Relaxed structures from a DFT study of a free-standing 1.7 nm thick (001) film of TiSi2 (Fddd); with a the shortest axis and c the longest, 8 atomic layers, with 5.1 F atoms/nm² adsorbed in an ordered layer on the top face

They can include metastable forms, forms that only their symmetry keeps from distorting, and reference structures, such as a clean host or a free molecule. Many lattices were held, and may come from another functional.

A film (1 F, 16 Si and 8 Ti atoms), relaxed in PBEsol:
25
Lattice="4.7607 0 0 -2.3597 4.1347 0 0 0 29.9" pbc="T T F"
Si 3.677 0.73 7.535
Ti 1.207 2.077 7.518
Si -1.263 3.424 7.535
Ti 2.386 0.014 9.614
Si -0.003 1.411 9.657
Si 2.414 2.752 9.657
Ti 0.015 0.015 11.777
Si 2.372 1.393 11.778
Si 0.059 2.773 11.777
Si 1.229 0.697 13.896
Ti -1.165 2.087 13.885
Si 1.203 3.476 13.897
Si 3.624 0.701 16.01
Ti 1.227 2.087 16.016
Si -1.171 3.475 16.01
Ti 2.406 0.019 18.118
Si 0.011 1.397 18.136
Si 2.44 2.775 18.148
Si 2.401 1.395 20.236
Si 0.041 2.77 20.231
Ti 0.031 0.026 20.335
Ti 3.573 2.066 22.329
Si 1.069 3.4 22.312
Si 1.318 0.773 22.485
F 0.754 0.544 24.068

A film (1 F, 16 Si and 8 Ti atoms), relaxed in PBEsol:
25
Lattice="4.7607 0 0 -2.3597 4.1347 0 0 0 29.9" pbc="T T F"
Si 3.697 0.745 7.502
Ti 1.23 2.09 7.482
Si -1.24 3.442 7.501
Ti 2.414 0.016 9.582
Si 0.026 1.415 9.625
Si 2.441 2.753 9.624
Ti 0.039 0.014 11.744
Si 2.395 1.393 11.746
Si 0.083 2.77 11.745
Si 1.262 0.677 13.866
Ti -1.133 2.068 13.854
Si 1.233 3.459 13.867
Si 3.649 0.673 15.981
Ti 1.254 2.064 15.985
Si -1.142 3.455 15.983
Si 0.042 1.368 18.1
Si 2.48 2.733 18.1
Ti 0.082 4.118 18.111
Si 2.464 1.379 20.236
Si 0.066 2.716 20.232
Ti -2.294 4.116 20.254
Si 1.382 0.699 22.311
Si 1.168 3.36 22.308
Ti -1.108 2.039 22.564
F -1.102 2.02 24.355

A film (1 F, 16 Si and 8 Ti atoms), relaxed in PBEsol:
25
Lattice="4.7607 0 0 -2.3597 4.1347 0 0 0 29.9" pbc="T T F"
Si 3.648 0.696 7.508
Ti 1.179 2.041 7.491
Si -1.291 3.391 7.506
Si -0.025 1.359 9.63
Si 2.392 2.701 9.63
Ti 0.003 4.097 9.587
Ti 2.369 4.093 11.749
Si 2.325 1.336 11.751
Si 0.012 2.716 11.751
Si 1.185 0.622 13.87
Ti 3.553 2.012 13.859
Si 1.16 3.401 13.87
Si 3.558 0.621 15.983
Ti 1.16 2.01 15.989
Si -1.237 3.395 15.984
Si -0.05 1.316 18.122
Si 2.379 2.694 18.11
Ti -0.015 4.073 18.092
Si 2.358 1.322 20.206
Si -0.004 2.694 20.211
Ti 2.367 4.065 20.307
Si 1.323 0.701 22.285
Ti 3.579 2.037 22.308
Si 1.078 3.324 22.456
F 1.7 3.476 24.031

A film (1 F, 16 Si and 8 Ti atoms), relaxed in PBEsol:
25
Lattice="4.7607 0 0 -2.3597 4.1347 0 0 0 29.9" pbc="T T F"
Si 3.661 0.716 7.523
Ti 1.196 2.066 7.506
Si -1.27 3.418 7.523
Ti 2.375 0 9.607
Si -0.013 1.396 9.646
Si 2.404 2.737 9.646
Si 2.357 1.378 11.768
Si 0.042 2.756 11.767
Ti 2.401 4.134 11.766
Si 1.215 0.674 13.887
Ti -1.178 2.065 13.876
Si 1.189 3.454 13.885
Si 3.601 0.673 15.999
Ti 1.206 2.064 16.004
Si -1.19 3.453 16.003
Si -0.016 1.378 18.116
Si 2.418 2.747 18.135
Ti 0.027 4.132 18.116
Si -0.017 2.734 20.22
Ti 0.001 0.006 20.289
Si 2.372 1.372 20.255
Si 1.166 3.233 22.249
Ti 3.603 1.964 22.406
Si 1.288 0.634 22.451
F 0.065 1.021 23.853

A film (1 F, 16 Si and 8 Ti atoms), relaxed in r2SCAN:
25
Lattice="4.7607 0 0 -2.3597 4.1347 0 0 0 29.9" pbc="T T F"
Si 3.679 0.75 7.503
Ti 1.19 2.091 7.482
Si -1.299 3.431 7.503
Ti 2.37 0.023 9.577
Si -0.029 1.425 9.633
Si 2.409 2.756 9.633
Ti -0.01 0.023 11.758
Si 2.335 1.405 11.756
Si 0.045 2.776 11.756
Si 1.215 0.694 13.885
Ti -1.19 2.091 13.871
Si 1.165 3.487 13.885
Si 3.596 0.693 16.007
Ti 1.19 2.091 16.011
Si -1.216 3.488 16.007
Ti 2.37 0.023 18.147
Si -0.039 1.413 18.132
Si 2.419 2.768 18.132
Ti -0.01 0.023 20.298
Si 2.386 1.426 20.275
Si -0.006 2.755 20.275
Si 1.311 0.768 22.352
Si 1.069 3.413 22.352
Ti -1.19 2.091 22.622
F -1.19 2.091 24.42
